Relaxed point defects in CuBS2 (Pna21)

Each is one defect in a periodic cell, named by the atoms that it adds and removes. Nearby atoms may have rearranged, and its site needn't be the most stable one. Unless it was free, the lattice is the bulk crystal's, which may come from another functional.

One interstitial H atom (B16Cu16HS32, atomic moments summing to 0.6 μB), relaxed in r2SCAN+rVV10:
65
Lattice="-5.7338 -6.942 5.6229 5.7338 -6.942 5.6229 -5.7338 6.942 5.6229" pbc="T T T"
S 0.629 -2.443 2.289
S -2.243 -1.004 2.273
B -0.376 -0.867 2.823
S -3.092 -2.764 4.754
S -0.336 -0.691 4.785
S -3.542 -5.914 5.09
S 2.161 -5.949 5.087
S -0.657 -4.5 5.104
S -3.526 1.055 5.079
B -5.421 -6.133 5.631
B 0.317 -6.075 5.647
B 3.155 -4.396 5.617
B -2.522 -4.349 5.637
B -5.401 0.95 5.628
B -2.512 2.61 5.616
Cu 0.495 -2.589 5.66
Cu -2.424 -0.834 5.701
Cu -5.214 4.331 5.701
Cu -4.889 -2.122 5.784
S -5.434 -6.239 7.586
S 0.301 -6.228 7.601
S -2.567 -4.158 7.602
S 3.203 -4.168 7.573
S -5.435 0.74 7.603
S -2.569 2.779 7.576
S 0.622 -9.38 7.943
S -2.241 -7.951 7.906
S 0.644 -2.458 7.88
S -5.07 -2.401 7.946
S -7.96 -1.013 7.901
S -2.216 -1.011 7.914
B -3.232 -9.531 8.443
B 2.51 -9.529 8.435
B -0.351 -0.887 8.438
B -0.374 -7.79 8.453
Cu -3.373 -6.051 8.489
Cu 2.368 -6.042 8.484
Cu -6.199 -4.323 8.474
Cu -0.505 -4.333 8.493
B -3.215 -2.574 8.482
B -6.097 -0.84 8.468
Cu -3.363 0.879 8.488
Cu -6.242 2.615 8.513
S -3.17 -9.719 10.399
S -0.356 -7.547 10.409
S -8.911 -2.762 10.39
S -3.205 -2.768 10.429
S -0.31 -0.779 10.408
S -6.089 -0.703 10.426
S -0.812 -11.697 10.561
S -3.509 -5.92 10.707
S -6.371 -4.48 10.705
S -0.654 -4.437 10.713
H -0.174 -10.263 11.246
B -5.377 -6.063 11.247
Cu -2.394 -7.824 11.315
B -2.517 -4.335 11.263
Cu -5.261 -2.584 11.339
Cu -8.149 -0.862 11.315
Cu -2.39 -0.874 11.302
S -5.407 -6.249 13.208
S -2.565 -4.167 13.217
Cu -6.225 -4.343 14.045
B -3.222 -9.536 14.051
Cu -3.357 -6.064 14.124
